Relaxed crystal structures

Tl4SnTe2Se (I4/mcm), relaxed in r2SCAN+rVV10:
{"group": "I4/mcm", "cell": {"a": 8.778, "c": 12.57}, "sites": [["Tl", "16l", 0.1489, 0.6489, 0.1647], ["Sn", "4c", 0, 0, 0], ["Te", "8h", 0.3376, 0.8376, 0], ["Se", "4a", 0, 0, 0.25]]}

BaAg2SnTe4 (I-42m), relaxed in r2SCAN+rVV10:
{"group": "I-42m", "cell": {"a": 7.762, "c": 8.878}, "sites": [["Ag", "4d", 0, 0.5, 0.25], ["Ba", "2a", 0, 0, 0], ["Sn", "2b", 0, 0, 0.5], ["Te", "8i", 0.2065, 0.2065, 0.3246]]}

Tl2BaSnTe4 (P-421c), relaxed in r2SCAN+rVV10:
{"group": "P-42_1c", "cell": {"a": 8.169, "c": 8.472}, "sites": [["Tl", "4d", 0, 0.5, 0.0553], ["Ba", "2a", 0, 0, 0], ["Sn", "2b", 0, 0, 0.5], ["Te", "8e", 0.1803, 0.2146, 0.3112]]}

BaIn2SnTe4 (P-421c), relaxed in r2SCAN+rVV10:
{"group": "P-42_1c", "cell": {"a": 7.952, "c": 8.555}, "sites": [["In", "4d", 0, 0.5, 0.0841], ["Ba", "2a", 0, 0, 0], ["Sn", "2b", 0, 0, 0.5], ["Te", "8e", 0.1816, 0.2333, 0.3133]]}

Tl2BaSnSe4 (P-421c), relaxed in r2SCAN+rVV10:
{"group": "P-42_1c", "cell": {"a": 7.801, "c": 7.968}, "sites": [["Tl", "4d", 0, 0.5, 0.0643], ["Ba", "2a", 0, 0, 0], ["Sn", "2b", 0, 0, 0.5], ["Se", "8e", 0.1719, 0.2054, 0.3143]]}

Tl2BaSnTe4 (I-42d), relaxed in r2SCAN+rVV10:
{"group": "I-42d", "cell": {"a": 11.538, "c": 9}, "sites": [["Tl", "8d", 0.2052, 0.25, 0.125], ["Sn", "4a", 0, 0, 0], ["Ba", "4b", 0, 0, 0.5], ["Te", "16e", 0.1854, 0.9575, 0.1911]]}

Tl2BaSnTe4 (Pnma), relaxed in r2SCAN+rVV10:
{"group": "Pnma", "cell": {"a": 10.129, "b": 11.483, "c": 10.439}, "sites": [["Tl", "8d", 0.0831, 0.9374, 0.1928], ["Ba", "4c", 0.101, 0.25, 0.3912], ["Sn", "4c", 0.1964, 0.25, -0.0276], ["Te", "4c", 0.9514, 0.25, 0.0888], ["Te", "4c", 0.1647, 0.25, 0.7116], ["Te", "8d", 0.3412, 0.0572, 0.0332]]}
